Relaxed structures from a DFT study of C on O's site in a stack of amorphous HfO2 between TaN(001) electrodes with 4.8 more O per nm²

They can include metastable forms and reference structures, such as a clean host or a free molecule. Learned potentials proposed many of the starting structures, and made any amorphous part.

A periodic cell (CHf57N65O125Ta65), relaxed in r2SCAN:
313
Lattice="11.2093 0 0 0 11.2093 0 -0.2153 0.2225 28.7962" pbc="T T T"
Ta 10.718 0.116 0.023
Ta 3.716 1.109 0.045
N 5.835 1.296 -0.002
Ta 5.49 3.527 0.042
Ta 7.067 6.268 0.013
Ta 7.875 1.877 0.069
Ta 1.051 2.734 0.093
Ta 9.687 4.262 0.11
N 5.013 5.689 0.136
Ta 1.9 9.729 0.073
N 4.12 10.122 0.104
N 8.372 10.767 0.098
N 3.263 3.201 0.161
N 0.572 4.857 0.181
N 9.238 6.587 0.215
N 2.325 7.601 0.235
N 6.846 8.343 0.183
N 10.983 9.204 0.151
N 2.833 5.393 1.525
Ta 7.644 3.914 2.031
N 0.194 7.055 2.016
N 6.234 10.351 1.972
Ta 1.523 0.467 2.084
N 3.625 1.193 2.142
Ta 10.271 2.323 2.061
N 4.571 7.946 2.079
N 7.035 6.035 2.212
N 8.957 8.75 2.181
N 2.124 9.511 2.243
Ta 4.157 10.213 2.248
Ta 5.847 1.317 2.273
N 8.071 1.76 2.307
N 1.159 2.733 2.342
Ta 3.188 3.425 2.285
N 5.428 3.541 2.274
Ta 0.841 4.988 2.306
Ta 4.826 5.701 2.349
Ta 2.441 7.332 2.326
Ta 6.793 8.253 2.347
Ta 11.176 9.223 2.321
Ta 8.292 10.806 2.269
N 10.517 0.096 2.364
N 9.825 4.451 2.389
Ta 9.19 6.599 2.351
N 1.636 0.582 4.299
Ta 3.822 0.936 4.264
N 10.166 2.175 4.271
N 7.528 4.023 4.297
Ta 0.446 7.003 4.262
Ta 4.618 7.787 4.303
Ta 6.309 10.576 4.283
Ta 7.277 6.242 4.398
Ta 1.885 9.648 4.418
Ta 8.088 1.923 4.528
N 3.158 3.064 4.492
Ta 5.306 3.575 4.49
N 0.688 4.838 4.476
Ta 2.89 5.313 4.451
N 9.539 6.503 4.514
Ta 8.798 8.586 4.454
N 10.938 9.055 4.472
N 4.137 9.974 4.53
N 8.506 10.866 4.46
Ta 10.673 0.071 4.611
N 5.922 1.498 4.55
Ta 1.019 2.654 4.571
Ta 9.752 4.341 4.605
N 5.106 5.732 4.644
N 2.521 7.529 4.621
N 6.631 8.423 4.591
N 3.572 0.932 6.464
Ta 7.797 4.011 6.545
N 6.322 10.568 6.53
Ta 1.422 0.543 6.599
N 7.95 1.784 6.629
Ta 10.146 2.366 6.615
N 5.644 3.591 6.642
Ta 0.665 4.71 6.603
N 7.147 6.158 6.616
N 0.306 7.023 6.576
Ta 11.041 9.318 6.613
N 2.035 9.641 6.598
Ta 3.427 3.098 6.681
N 2.82 5.282 6.659
Ta 9.294 6.63 6.66
N 4.638 7.877 6.664
N 8.947 8.683 6.7
Ta 8.506 10.726 6.651
Ta 5.699 1.426 6.809
N 1.176 2.664 6.826
Ta 2.456 7.514 6.841
Ta 6.789 8.39 6.777
Ta 4.202 10.076 6.844
N 9.835 4.537 6.947
Ta 5.008 5.66 6.899
N 10.509 0.217 6.995
N 1.59 0.503 8.737
Ta 8.072 2.088 8.746
N 10.172 2.404 8.736
N 7.632 4.113 8.747
N 0.805 4.812 8.72
N 8.42 11.072 8.73
Ta 3.794 0.89 8.802
N 3.15 3.012 8.81
Ta 7.117 6.177 8.849
Ta 0.524 6.893 8.785
N 11.113 9.195 8.796
Ta 6.408 10.268 8.809
Ta 5.351 3.631 8.877
Ta 2.968 5.148 8.947
N 9.394 6.526 8.871
Ta 4.462 7.829 8.926
N 6.7 8.239 8.924
Ta 2.119 9.553 8.864
N 5.973 1.45 8.966
N 2.486 7.311 9.092
N 4.266 9.929 9.102
N 5.017 5.765 9.204
Ta 10.408 11.102 9.199
Ta 1.008 2.547 9.421
Ta 9.876 4.454 9.439
Ta 9.79 8.116 10.188
O 11.069 1.05 10.631
O 7.97 2.114 10.735
O 0.08 3.77 10.804
O 9.662 10.062 10.83
O 6.312 10.504 10.799
O 4.069 0.724 10.897
O 5.173 3.467 10.867
O 7.046 5.942 10.851
C 0.174 7.26 10.936
O 2.226 9.579 10.915
O 2.872 5.052 10.955
O 4.599 7.85 11.039
O 1.974 2.254 11.098
O 9.109 4.547 11.243
Hf 6.066 1.293 11.277
Hf 5.151 5.923 11.549
Hf 4.261 9.902 11.566
O 8.593 7.946 11.736
Hf 0.796 5.349 12.017
Hf 3.471 3.128 12.277
Hf 0.777 1.108 12.455
Hf 8.713 2.777 12.545
Hf 8.376 6.068 12.517
Hf 1.3 8.656 12.556
O 0.28 10.433 12.704
O 7.503 1.16 12.87
Hf 9.332 9.656 12.877
O 5.146 2.231 13.01
O 5.31 10.769 13.048
O 7.449 4.276 13.117
O 4.374 4.879 13.121
O 6.374 6.731 13.051
O 10.47 2.05 13.316
O 1.885 4.13 13.268
O 10.426 5.579 13.341
O 3.18 9.239 13.289
O 2.535 1.452 13.403
O 1.676 6.694 13.361
O 10.553 8.24 13.402
Hf 5.962 0.903 14.236
O 7.717 9.04 14.165
O 9.404 10.912 14.453
Hf 3.03 5.278 14.63
O 8.532 2.754 14.739
O 4.252 7.037 14.701
O 8.325 6.299 14.769
Hf 6.315 7.613 14.82
Hf 11.095 6.88 14.874
O 1.253 8.663 14.939
Hf 7.331 4.35 15.134
O 0.649 0.537 15.21
O 3.338 3.267 15.223
Hf 2.533 1.28 15.413
Hf 9.947 1.501 15.439
Hf 3.312 8.664 15.356
O 4.449 0.721 15.606
O 5.223 9.297 15.718
O 7.063 0.253 15.815
O 1.608 6.213 15.863
O 10.032 8.412 15.941
Hf 8.331 9.857 15.963
O 6.096 3.102 16.062
O 6.259 5.969 16.133
Hf 0.4 9.918 16.236
O -0.123 2.94 16.276
O 2.54 10.393 16.536
O 10.496 5.799 16.676
O 7.388 8.16 16.688
O 3.731 5.216 16.803
O 9.879 10.917 16.847
O 8.378 4.423 16.936
Hf 8.603 6.549 16.915
Hf 4.272 3.287 17.062
Hf 5.483 10.839 17.113
O 2.622 2.048 17.292
O 3.497 7.741 17.271
O 8.932 1.882 17.479
Hf 10.367 3.982 17.703
O 5.363 1.628 17.907
Hf 2.105 6.297 17.863
Hf 5.232 6.476 17.9
O 0.865 8.905 17.931
O 7.226 10.265 17.958
Hf 7.202 2.798 18.104
O 0.766 0.49 18.195
O 9.443 7.607 18.425
O 5.697 4.335 18.47
O 1.236 4.401 18.454
Hf 10.01 0.509 18.748
O 7.324 6.359 18.668
Hf 2.307 10.322 18.768
O 4.456 10.64 18.866
Hf 1.657 2.336 19.034
O 10.831 2.486 19.149
O 5.616 8.142 19.128
Hf 7.656 8.575 19.099
O 3.716 5.985 19.204
O 3.612 3.133 19.276
O 8.473 3.733 19.391
O 0.975 6.828 19.527
O 9.364 9.898 19.465
Hf 10.878 8.441 19.612
O 6.779 1.644 19.813
Hf 4.684 1.364 19.891
O 2.659 0.838 20.011
O 2.931 9.01 20.184
O 0.738 10.114 20.16
O 10.304 5.037 20.301
O 9.158 1.213 20.45
Hf 4.54 4.557 20.402
Hf 8.207 5.475 20.411
O 8.473 7.446 20.767
Hf 4.842 9.108 20.824
Hf 10 2.976 21.006
Hf 1.1 5.412 21.025
O 7.039 9.511 20.975
O 0.998 3.204 21.239
Hf 7.476 0.394 21.304
O 6.354 4.981 21.263
O 5.296 11.323 21.407
O 4.896 2.788 21.509
O 3.077 5.027 21.673
O 10.88 8.45 21.745
O 4.799 7.422 21.832
Hf 1.703 9.53 21.897
O 8.583 4.192 22.127
O 1.903 7.236 22.113
Hf 8.639 8.634 22.398
O 3.605 9.92 22.44
O 8.946 10.646 22.417
O 0.92 11.281 22.643
O 7.239 1.715 22.728
O 10.394 1.938 22.672
O 0.125 5.362 22.741
Hf 6.334 3.543 22.847
Hf 3.72 6.428 23.149
O 9.366 6.894 23.182
Hf 1.074 2.371 23.29
Hf 4.421 0.296 23.368
Hf 0.31 7.363 23.496
Hf 10.403 11.127 23.716
O 4.828 4.734 23.868
Hf 9.442 4.9 23.859
O 2.853 1.456 23.986
O 7.423 8.416 24.018
O 1.47 9.02 24.031
O 6.223 10.84 24.004
O 10.05 9.075 24.209
O 5.311 2.145 24.33
O 2.121 3.84 24.305
O 4.547 7.965 24.529
O 7.595 3.486 24.553
O 10.778 3.558 24.634
O 2.152 6.611 24.604
O 9.068 0.999 24.805
O 0.493 1.151 24.972
Hf 7.128 1.333 25.035
O 8.087 5.839 24.993
O 3.724 10.445 25.045
O 10.699 6.257 25.084
Hf 3.904 3.383 25.335
Hf 8.97 7.65 25.322
Hf 6.071 9.271 25.291
Hf 2.838 8.427 25.506
Hf 0.992 4.895 25.682
Hf 2.221 0.403 25.825
Hf 10.075 2.249 26.28
Hf 7.37 4.499 26.395
O 7.867 8.96 26.523
O 6.372 11.164 26.495
O 2.88 4.711 26.568
O 3.408 1.713 26.686
O 5.391 3.779 26.74
O 7.835 2.242 26.776
O 9.41 4.335 26.807
O 1.883 9.836 26.797
O 10.374 0.347 26.94
O 0.668 3.177 26.877
O 6.783 6.407 26.942
O 10.054 7.972 27.046
O 1.07 6.517 27.065
O 3.548 7.25 27.06
O 5.109 9.123 27.074
Ta 2.658 5.833 28.243
Ta 8.72 8.9 28.349
Ta 6.009 10.57 28.331
N 1.407 0.902 28.566
N 9.83 2.39 28.624
N 7.335 4.315 28.612
Ta -0.016 7.248 28.595
Ta 4.389 8.117 28.683

A periodic cell (CHf57N65O125Ta65), relaxed in r2SCAN:
313
Lattice="11.2093 0 0 0 11.2093 0 -0.2153 0.2225 28.7962" pbc="T T T"
Ta 10.733 0.13 0.013
Ta 3.637 1.112 0.041
N 5.804 1.304 0.047
Ta 7.056 6.266 0.014
Ta 7.861 1.891 0.073
Ta 1.035 2.763 0.103
Ta 5.502 3.55 0.061
Ta 9.687 4.258 0.122
Ta 1.913 9.752 0.078
N 4.117 10.137 0.111
N 8.332 10.787 0.101
N 3.252 3.214 0.173
N 0.557 4.874 0.184
N 5.006 5.699 0.16
N 9.224 6.585 0.226
N 2.31 7.622 0.24
N 6.812 8.35 0.192
N 10.987 9.219 0.158
N 2.821 5.405 1.538
Ta 7.598 3.905 2.042
N 0.176 7.057 2.008
N 6.177 10.367 2.025
Ta 1.561 0.49 2.058
N 3.661 1.225 2.127
Ta 10.254 2.335 2.072
N 4.542 7.957 2.1
N 8.941 8.765 2.096
N 7.043 6.048 2.247
N 10.544 0.089 2.342
Ta 5.869 1.32 2.318
N 8.084 1.751 2.29
Ta 3.164 3.443 2.297
N 5.402 3.543 2.284
Ta 0.802 4.99 2.32
Ta 9.181 6.647 2.35
Ta 2.406 7.324 2.335
Ta 6.778 8.286 2.346
Ta 11.136 9.195 2.332
N 2.038 9.512 2.312
Ta 4.057 10.211 2.252
Ta 8.267 10.782 2.266
N 1.146 2.73 2.366
N 9.774 4.46 2.413
Ta 4.82 5.71 2.375
Ta 3.774 0.895 4.241
N 1.609 0.602 4.282
N 10.11 2.188 4.302
N 7.517 4.006 4.313
Ta 0.399 6.958 4.288
Ta 4.565 7.763 4.315
Ta 8.752 8.589 4.396
Ta 6.312 10.575 4.353
N 8.527 10.843 4.41
Ta 7.946 1.836 4.492
N 3.167 3.063 4.511
Ta 5.286 3.623 4.485
N 0.643 4.781 4.5
Ta 2.837 5.314 4.502
Ta 7.246 6.237 4.463
N 9.491 6.495 4.488
N 2.447 7.61 4.531
N 10.915 9.037 4.468
Ta 1.824 9.715 4.534
Ta 10.659 0.086 4.603
N 5.795 1.511 4.6
Ta 1.023 2.61 4.614
N 6.595 8.403 4.632
N 4.109 9.984 4.551
Ta 9.717 4.349 4.661
N 5.077 5.739 4.669
N 3.525 0.969 6.478
N 0.289 7.033 6.547
Ta 1.419 0.602 6.592
N 7.9 1.754 6.628
Ta 10.103 2.41 6.622
Ta 7.72 3.967 6.576
Ta 9.264 6.626 6.623
N 4.518 7.968 6.588
N 8.816 8.676 6.637
Ta 10.957 9.306 6.61
N 6.307 10.532 6.566
Ta 8.534 10.768 6.602
Ta 3.365 3.1 6.732
N 5.552 3.638 6.664
Ta 0.559 4.808 6.663
N 2.745 5.189 6.666
N 7.102 6.146 6.662
Ta 2.52 7.336 6.674
N 1.961 9.581 6.712
Ta 5.644 1.418 6.816
Ta 4.119 10.14 6.847
N 1.106 2.735 6.874
Ta 4.92 5.765 6.927
Ta 6.588 8.337 6.873
N 10.52 0.256 6.98
N 9.73 4.55 7.024
N 0.721 5.008 8.724
N 8.422 10.84 8.706
N 1.563 0.505 8.779
Ta 3.779 0.891 8.84
Ta 8.06 2.057 8.751
N 10.15 2.405 8.759
N 7.582 4.055 8.756
N 2.426 7.454 8.795
N 10.981 9.183 8.797
Ta 6.333 10.322 8.823
N 3.092 3.04 8.852
Ta 5.267 3.629 8.894
Ta 2.897 5.231 8.919
Ta 7.186 6.153 8.872
N 9.318 6.604 8.915
Ta 4.578 7.798 8.902
Ta 2.097 9.643 8.941
N 5.966 1.427 8.974
N 7.011 8.307 9.047
N 4.205 9.915 9.098
N 5.035 5.726 9.222
Ta 0.252 7.081 9.177
Ta 10.467 11.167 9.161
Ta 0.992 2.478 9.444
Ta 9.902 4.483 9.408
Ta 8.959 8.639 9.708
O 11.091 1.052 10.663
O 7.983 2.105 10.736
O 0.075 3.75 10.778
O 6.295 10.513 10.809
O 4.078 0.729 10.919
O 5.168 3.441 10.874
O 7.049 5.934 10.852
O 2.253 9.649 10.939
O 9.562 10.205 10.857
O 2.889 5.084 10.954
C 0.521 7.209 11.023
O 4.615 7.853 11.007
O 1.966 2.227 11.14
O 9.134 4.61 11.204
Hf 6.074 1.322 11.32
Hf 5.138 5.918 11.54
O 8.614 7.999 11.493
Hf 4.296 9.911 11.595
Hf 0.854 5.297 12.013
Hf 3.471 3.11 12.286
Hf 0.811 1.039 12.486
Hf 8.772 2.815 12.515
Hf 8.411 6.128 12.471
Hf 1.341 8.584 12.57
O 0.279 10.347 12.669
Hf 9.407 9.609 12.814
O 7.508 1.252 12.896
O 5.154 2.272 13.032
O 6.403 6.756 13.019
O 7.517 4.323 13.085
O 4.39 4.882 13.123
O 5.342 10.84 13.054
O 10.506 2.026 13.3
O 1.926 4.081 13.288
O 10.444 5.52 13.323
O 10.543 8.118 13.326
O 3.252 9.18 13.283
O 2.575 1.404 13.414
O 1.701 6.614 13.451
O 7.761 8.99 14.113
Hf 5.982 0.968 14.273
O 9.421 10.889 14.387
Hf 3.048 5.263 14.644
O 8.595 2.785 14.717
O 4.287 7.008 14.717
O 8.344 6.299 14.752
Hf 6.343 7.596 14.809
Hf -0.087 6.817 14.851
O 1.27 8.647 14.896
O 0.67 0.49 15.15
Hf 7.364 4.348 15.103
O 3.346 3.238 15.236
Hf 2.546 1.25 15.424
Hf 9.972 1.47 15.384
Hf 3.336 8.632 15.361
O 4.468 0.704 15.623
O 5.247 9.279 15.708
O 7.103 0.232 15.795
O 1.631 6.204 15.907
O 10.071 8.4 15.903
Hf 8.37 9.833 15.9
O 6.117 3.075 16.005
O 6.3 5.956 16.131
O -0.07 2.884 16.24
Hf 0.419 9.878 16.219
O 2.549 10.367 16.522
O 10.498 5.753 16.627
O 7.423 8.157 16.669
O 3.766 5.195 16.809
O 9.903 10.911 16.8
O 8.388 4.404 16.927
Hf 8.62 6.529 16.902
Hf 4.3 3.26 17.049
Hf 5.524 10.814 17.107
O 2.656 2.012 17.306
O 3.533 7.726 17.276
O 8.965 1.89 17.455
Hf 10.395 3.934 17.646
O 5.409 1.616 17.895
Hf 2.138 6.28 17.882
Hf 5.264 6.46 17.894
O 0.887 8.881 17.923
O 7.265 10.264 17.954
Hf 7.229 2.801 18.1
O 0.78 0.472 18.191
O 1.248 4.379 18.424
O 9.477 7.591 18.396
O 5.73 4.315 18.457
Hf 10.019 0.504 18.714
O 7.351 6.351 18.663
Hf 2.326 10.305 18.761
O 4.474 10.638 18.846
Hf 1.678 2.322 19.034
O 10.851 2.477 19.137
O 5.649 8.139 19.116
Hf 7.692 8.57 19.077
O 3.756 5.975 19.209
O 3.638 3.121 19.27
O 8.498 3.729 19.394
O 9.403 9.887 19.439
O 0.999 6.808 19.539
Hf 10.896 8.422 19.613
O 6.8 1.652 19.816
Hf 4.708 1.352 19.874
O 2.679 0.824 20.01
O 2.964 8.996 20.175
O 0.772 10.082 20.156
O 10.322 5.035 20.342
O 9.18 1.197 20.43
Hf 4.557 4.542 20.405
Hf 8.234 5.469 20.414
O 8.522 7.447 20.745
Hf 4.871 9.094 20.814
Hf 10.016 2.967 20.996
O 7.074 9.503 20.963
Hf 1.111 5.407 21.05
O 1.013 3.201 21.241
Hf 7.499 0.391 21.298
O 6.371 4.972 21.26
O 5.325 11.307 21.388
O 4.907 2.771 21.513
O 3.097 5.024 21.674
O 4.825 7.417 21.833
O 10.898 8.441 21.751
Hf 1.726 9.518 21.896
O 8.594 4.181 22.132
O 1.922 7.24 22.126
Hf 8.651 8.63 22.392
O 3.629 9.916 22.431
O 8.962 10.641 22.415
O 0.915 11.261 22.642
O 7.244 1.71 22.725
O 10.405 1.931 22.665
Hf 6.346 3.537 22.845
O 0.151 5.366 22.773
Hf 3.737 6.432 23.152
O 9.369 6.89 23.178
Hf 4.453 0.298 23.344
Hf 1.084 2.359 23.287
Hf 0.319 7.371 23.511
Hf 10.408 11.124 23.721
O 2.855 1.417 23.943
O 4.838 4.735 23.874
Hf 9.447 4.903 23.862
O 7.427 8.423 24.013
O 1.491 9.023 24.044
O 6.249 10.843 24.006
O 10.06 9.071 24.213
O 5.313 2.145 24.337
O 2.132 3.816 24.316
O 4.559 7.948 24.531
O 7.597 3.487 24.557
O 10.778 3.558 24.635
O 2.162 6.607 24.612
O 9.072 1.011 24.8
O 0.504 1.146 24.979
Hf 7.132 1.335 25.038
O 8.088 5.842 24.999
O 3.771 10.436 25.029
O 10.696 6.264 25.092
Hf 8.962 7.658 25.324
Hf 6.067 9.277 25.295
Hf 3.921 3.402 25.35
Hf 2.857 8.425 25.514
Hf 0.997 4.896 25.675
Hf 2.253 0.39 25.78
Hf 10.074 2.257 26.284
Hf 7.373 4.502 26.398
O 7.847 8.958 26.525
O 6.351 11.174 26.505
O 2.879 4.714 26.576
O 3.398 1.712 26.677
O 7.824 2.246 26.781
O 5.394 3.791 26.756
O 9.404 4.335 26.813
O 1.903 9.851 26.79
O 10.332 0.345 26.939
O 0.657 3.197 26.884
O 6.774 6.41 26.948
O 1.06 6.519 27.067
O 3.54 7.238 27.069
O 10.037 7.984 27.054
O 5.082 9.12 27.073
Ta 2.635 5.834 28.259
Ta 5.999 10.585 28.336
Ta 8.702 8.911 28.367
N 1.365 0.926 28.547
N 9.821 2.391 28.629
N 7.344 4.327 28.621
Ta -0.031 7.254 28.586
Ta 4.366 8.118 28.683

A periodic cell (Hf57N65O126Ta65), relaxed in r2SCAN:
313
Lattice="11.2093 0 0 0 11.2093 0 -0.2153 0.2225 28.7962" pbc="T T T"
Ta 10.718 0.12 0.027
N 5.83 1.301 0.006
Ta 7.068 6.267 0.019
Ta 3.707 1.116 0.05
Ta 7.869 1.884 0.074
Ta 1.048 2.739 0.105
Ta 5.49 3.537 0.056
Ta 9.691 4.264 0.12
N 5.011 5.695 0.144
Ta 1.905 9.736 0.078
N 4.118 10.13 0.103
N 8.369 10.77 0.102
N 3.26 3.209 0.167
N 0.574 4.861 0.195
N 9.235 6.589 0.222
N 2.321 7.604 0.241
N 6.842 8.343 0.184
N 10.988 9.209 0.155
N 2.83 5.398 1.536
Ta 7.636 3.92 2.035
N 0.186 7.05 2.014
N 6.226 10.351 1.981
Ta 1.536 0.478 2.077
N 3.635 1.212 2.14
Ta 10.272 2.325 2.065
N 4.562 7.955 2.087
N 7.032 6.038 2.223
N 8.955 8.756 2.172
Ta 4.139 10.223 2.247
Ta 5.852 1.321 2.28
N 8.077 1.766 2.302
Ta 3.174 3.434 2.293
N 5.419 3.548 2.281
Ta 0.828 4.988 2.325
Ta 2.428 7.333 2.335
Ta 11.167 9.209 2.33
N 2.11 9.514 2.25
Ta 8.292 10.808 2.274
N 10.528 0.097 2.368
N 1.152 2.734 2.368
N 9.815 4.448 2.413
Ta 4.822 5.711 2.36
Ta 9.188 6.608 2.355
Ta 6.791 8.253 2.35
N 1.634 0.58 4.292
Ta 3.805 0.919 4.256
N 10.152 2.184 4.287
N 7.526 4.021 4.3
Ta 0.42 7.023 4.26
Ta 4.609 7.789 4.309
Ta 6.323 10.594 4.293
Ta 7.277 6.237 4.413
Ta 8.786 8.59 4.448
Ta 1.875 9.659 4.426
Ta 8.046 1.907 4.514
N 3.163 3.062 4.502
Ta 5.29 3.617 4.488
N 0.687 4.85 4.529
Ta 2.883 5.318 4.47
N 9.53 6.514 4.523
N 10.927 9.071 4.499
N 4.141 9.978 4.528
N 8.523 10.867 4.457
Ta 10.683 0.08 4.614
N 5.878 1.523 4.557
Ta 1.031 2.639 4.608
Ta 9.746 4.356 4.636
N 2.502 7.538 4.628
N 6.624 8.429 4.593
N 5.101 5.753 4.662
N 3.572 0.948 6.464
N 6.323 10.579 6.522
Ta 1.427 0.599 6.589
N 7.948 1.786 6.62
Ta 10.136 2.391 6.607
Ta 7.765 4.008 6.555
N 7.135 6.168 6.624
N 0.295 7.028 6.564
N 4.613 7.908 6.649
Ta 11.051 9.315 6.642
N 2.044 9.694 6.587
Ta 8.495 10.728 6.641
Ta 3.417 3.109 6.697
N 5.617 3.619 6.651
Ta 0.643 4.73 6.658
N 2.803 5.309 6.674
Ta 9.284 6.641 6.672
N 8.929 8.689 6.687
Ta 5.692 1.442 6.811
Ta 2.449 7.558 6.838
Ta 6.756 8.393 6.788
Ta 4.211 10.102 6.848
N 1.154 2.707 6.898
Ta 4.985 5.708 6.925
N 10.511 0.231 6.982
N 9.803 4.55 7.017
N 1.639 0.497 8.743
Ta 8.094 2.093 8.738
N 10.194 2.325 8.739
N 7.58 4.114 8.746
N 0.741 5.011 8.737
Ta 0.49 7.089 8.742
N 8.393 11.054 8.729
Ta 3.807 0.934 8.792
N 3.117 3.034 8.834
Ta 7.12 6.193 8.842
Ta 2.1 9.539 8.842
Ta 6.411 10.271 8.79
Ta 5.314 3.65 8.884
Ta 2.927 5.18 8.923
N 9.355 6.576 8.892
Ta 4.489 7.795 8.924
N 11.095 9.228 8.873
N 5.976 1.473 8.963
N 6.745 8.255 8.957
N 2.495 7.324 9.094
N 4.242 9.927 9.091
Ta 10.361 11.16 9.147
N 5.004 5.744 9.245
Ta 1.015 2.438 9.403
Ta 9.86 4.368 9.372
Ta 9.732 8.171 10.133
O 11.091 1.018 10.636
O 7.983 2.105 10.733
O 0.088 3.757 10.754
O 6.298 10.508 10.791
O 4.078 0.736 10.908
O 5.14 3.453 10.881
O 7.036 5.935 10.852
O 0.178 7.279 10.905
O 2.225 9.543 10.919
O 9.575 10.058 10.861
O 2.807 5.098 10.958
O 4.61 7.852 11.046
O 1.981 2.245 11.121
Hf 6.089 1.292 11.249
O 9.118 4.536 11.209
Hf 5.139 5.92 11.539
Hf 4.278 9.908 11.532
O 8.7 7.857 11.751
Hf 0.868 5.268 11.988
Hf 3.502 3.071 12.28
Hf 0.786 1.12 12.46
Hf 8.724 2.747 12.537
Hf 8.357 5.998 12.498
Hf 1.367 8.714 12.591
O 0.286 10.443 12.703
O 7.527 1.119 12.858
Hf 9.344 9.647 12.888
O 5.171 2.177 13.011
O 7.442 4.222 13.116
O 4.354 4.85 13.102
O 6.379 6.695 13.056
O 5.334 10.677 13.057
O 1.676 6.719 13.244
O 10.481 2.054 13.325
O 1.851 4.112 13.264
O 10.447 5.588 13.268
O 10.614 8.233 13.331
O 3.179 9.286 13.312
O 2.551 1.434 13.413
Hf 5.985 0.824 14.21
O 7.729 9.028 14.152
O 9.432 10.895 14.467
Hf 3.056 5.256 14.634
O 8.539 2.729 14.745
O 4.251 7.032 14.679
O 8.357 6.262 14.761
Hf 11.096 6.871 14.818
Hf 6.321 7.602 14.81
O 1.269 8.653 14.92
Hf 7.347 4.329 15.139
O 0.659 0.532 15.219
O 3.36 3.255 15.206
Hf 2.553 1.253 15.42
Hf 3.325 8.653 15.38
Hf 9.954 1.493 15.459
O 4.474 0.71 15.599
O 5.232 9.284 15.726
O 7.082 0.237 15.813
O 1.614 6.206 15.801
O 10.045 8.396 15.887
Hf 8.342 9.842 15.966
O 6.116 3.105 16.092
O 6.262 5.959 16.118
Hf 0.401 9.905 16.221
O 11.082 2.937 16.286
O 2.548 10.389 16.529
O 10.526 5.805 16.684
O 7.398 8.141 16.657
O 3.732 5.209 16.777
O 8.399 4.416 16.935
Hf 8.625 6.543 16.903
O 9.888 10.886 16.867
Hf 4.284 3.281 17.063
Hf 5.495 10.836 17.118
O 2.633 2.046 17.283
O 3.486 7.726 17.261
O 8.931 1.853 17.488
Hf 10.379 3.989 17.718
Hf 2.089 6.277 17.84
O 5.368 1.62 17.909
Hf 5.241 6.457 17.898
O 0.861 8.909 17.919
O 7.233 10.241 17.95
Hf 7.214 2.786 18.104
O 0.779 0.497 18.191
O 1.248 4.391 18.43
O 9.446 7.647 18.388
O 5.697 4.342 18.469
O 7.345 6.355 18.658
Hf 10.025 0.494 18.765
Hf 2.307 10.318 18.766
O 4.461 10.628 18.863
Hf 1.664 2.33 19.031
O 5.616 8.122 19.122
Hf 7.658 8.564 19.103
O 10.839 2.481 19.15
O 3.7 5.969 19.181
O 3.618 3.128 19.27
O 8.477 3.729 19.389
O 0.975 6.824 19.507
O 9.357 9.898 19.492
Hf 10.875 8.439 19.612
O 6.786 1.63 19.808
Hf 4.691 1.36 19.896
O 2.666 0.832 20.006
O 0.729 10.117 20.148
O 2.923 9.007 20.181
O 10.315 5.032 20.275
Hf 4.538 4.557 20.403
Hf 8.214 5.467 20.412
O 9.165 1.213 20.455
O 8.506 7.44 20.752
Hf 4.837 9.102 20.822
Hf 10.01 2.975 21.01
Hf 1.108 5.419 21.027
O 7.037 9.495 20.976
O 1.005 3.205 21.237
Hf 7.481 0.388 21.309
O 6.358 4.978 21.258
O 5.301 11.317 21.408
O 4.899 2.787 21.499
O 3.079 5.024 21.672
O 10.89 8.445 21.742
O 4.795 7.414 21.823
Hf 1.697 9.532 21.898
O 8.596 4.195 22.123
O 1.903 7.226 22.109
Hf 8.643 8.629 22.398
O 3.605 9.916 22.433
O 8.946 10.642 22.421
O 0.91 11.274 22.637
O 7.239 1.717 22.722
O 10.398 1.94 22.676
O 0.12 5.359 22.731
Hf 6.333 3.542 22.851
Hf 3.723 6.428 23.158
O 9.367 6.892 23.18
Hf 1.077 2.375 23.299
Hf 4.42 0.29 23.373
Hf 0.313 7.36 23.498
Hf 10.4 11.128 23.723
O 4.83 4.737 23.864
Hf 9.443 4.899 23.864
O 2.847 1.444 23.978
O 7.424 8.418 24.015
O 1.475 9.016 24.024
O 6.226 10.841 24.008
O 10.053 9.072 24.206
O 5.309 2.147 24.326
O 2.123 3.839 24.312
O 4.548 7.961 24.526
O 7.595 3.49 24.551
O 10.78 3.558 24.637
O 2.152 6.611 24.605
O 9.064 1.002 24.805
O 0.494 1.148 24.975
Hf 7.125 1.335 25.043
O 8.087 5.842 24.995
O 3.726 10.443 25.045
O 10.7 6.255 25.082
Hf 8.969 7.652 25.325
Hf 6.076 9.274 25.3
Hf 3.908 3.389 25.35
Hf 2.842 8.427 25.512
Hf 0.99 4.892 25.695
Hf 2.223 0.404 25.831
Hf 10.073 2.251 26.29
Hf 7.371 4.504 26.402
O 7.865 8.961 26.521
O 6.369 11.165 26.5
O 2.879 4.714 26.573
O 3.411 1.72 26.681
O 5.393 3.786 26.743
O 7.833 2.245 26.777
O 9.411 4.338 26.81
O 1.883 9.836 26.795
O 10.363 0.346 26.943
O 0.665 3.18 26.883
O 6.786 6.412 26.946
O 10.05 7.976 27.048
O 1.062 6.514 27.071
O 3.54 7.251 27.064
O 5.104 9.12 27.075
Ta 2.649 5.834 28.256
Ta 6.007 10.569 28.342
Ta 8.719 8.905 28.355
N 1.402 0.908 28.554
N 9.828 2.392 28.628
N 7.337 4.319 28.614
Ta -0.02 7.253 28.602
Ta 4.385 8.117 28.688
